Relaxed structures: NaTaO3/SrHfO3 on KTaO3(001)

Each layer is strained to the substrate's lattice, and an alloy is one ordered cell. In a superlattice, the layers' middles were held while the interfaces relaxed.

A superlattice of the two layers (Hf13Na11O72Sr13Ta11), relaxed in r2SCAN:
120
Lattice="5.643 0 0 0 5.643 0 0 -0.0114 48.4578" pbc="T T T"
O 4.073 1.108 0.055
O 4.494 3.994 0.061
O 0.337 5.605 1.908
Na 2.824 0.181 2.017
O 2.459 2.729 1.972
Na 0.024 2.975 2.012
O 4.34 1.507 3.62
O 4.14 4.329 3.603
Ta 0.011 0.13 3.868
Ta 2.82 2.956 3.855
O 1.489 1.321 4.125
O 1.331 4.157 4.107
Na 2.8 0.08 5.826
O 3.192 2.804 5.8
Na 0.023 2.891 5.82
O 5.269 5.627 5.793
O 1.411 1.41 7.47
O 1.41 4.232 7.47
Ta 0 0 7.728
Ta 2.821 2.821 7.728
O 4.233 1.411 7.986
O 4.232 4.233 7.986
O 0.376 0 9.66
Na 2.86 0.001 9.66
O 2.446 2.822 9.66
Na 5.604 2.822 9.66
O 4.233 1.411 11.333
O 4.232 4.233 11.333
Ta 0 0 11.592
Ta 2.821 2.821 11.592
O 1.411 1.41 11.85
O 1.41 4.232 11.85
Na 2.783 -0.001 13.524
O 5.267 0 13.524
Na 0.039 2.821 13.524
O 3.197 2.821 13.524
O 1.331 1.504 15.178
O 1.487 4.327 15.228
Ta 2.799 2.708 15.451
Ta 5.629 5.537 15.46
O 4.134 1.33 15.696
O 4.325 4.156 15.721
Na 2.791 5.491 17.346
O 0.349 0.134 17.383
Na 5.565 2.656 17.365
O 2.475 2.839 17.384
O 4.346 4.133 19.038
O 4.099 1.285 19.169
Ta 2.73 2.824 19.347
Ta 5.553 5.609 19.313
O 1.552 4.386 19.48
O 1.313 1.532 19.611
O 3.123 2.905 21.249
O 5.39 5.509 21.245
Sr 2.757 0.097 21.364
Na 5.562 2.902 21.425
O 1.126 1.704 23.101
O 1.708 4.56 23.296
Hf 5.623 0.021 23.364
O 3.905 1.114 23.44
Hf 2.814 2.845 23.364
O 4.496 3.976 23.607
Sr 2.804 0.001 25.43
O 0.162 0.122 25.437
O 2.636 2.743 25.438
Sr 0.017 2.804 25.445
O 3.92 4.542 27.414
Hf 0.012 0.002 27.528
O 4.56 1.737 27.494
Hf 2.811 2.809 27.528
O 1.759 1.06 27.648
O 1.071 3.893 27.565
Sr 5.631 2.812 29.619
O 2.882 2.862 29.621
Sr 2.855 5.611 29.626
O 5.564 5.625 29.621
Hf 0 -0.004 31.715
O 3.892 1.066 31.733
O 1.071 1.746 31.698
Hf 2.821 2.817 31.715
O 4.572 3.888 31.733
O 1.751 4.568 31.698
O 0.029 -0.005 33.808
Sr 2.814 -0.005 33.808
Sr 0.008 2.816 33.808
O 2.793 2.816 33.808
Hf 0 -0.006 35.901
O 1.751 1.065 35.919
O 4.572 1.745 35.883
Hf 2.821 2.815 35.901
O 1.071 3.886 35.919
O 3.892 4.566 35.883
Sr 2.829 -0.007 37.994
O 5.614 -0.007 37.994
O 2.85 2.814 37.994
Sr 5.635 2.814 37.994
O 1.068 1.744 40.047
O 1.756 4.566 40.048
Hf 0.007 -0.008 40.088
O 3.902 1.068 40.129
Hf 2.817 2.814 40.089
O 4.566 3.89 40.13
Sr 2.797 0.006 42.178
Sr 0.028 2.826 42.179
O 2.712 2.787 42.18
O 0.115 5.611 42.186
O 4.578 1.729 44.166
O 3.894 4.555 44.164
Hf 2.838 2.804 44.275
Hf 5.633 5.624 44.272
O 1.725 1.076 44.382
O 1.098 3.898 44.378
O 3.051 2.775 46.345
Sr 5.638 2.802 46.367
Sr 2.836 5.622 46.365
O 5.424 5.583 46.382
O 1.238 1.454 48.116
O 1.54 4.347 48.122
Hf 2.829 2.78 48.426
Ta 0.015 5.596 48.427
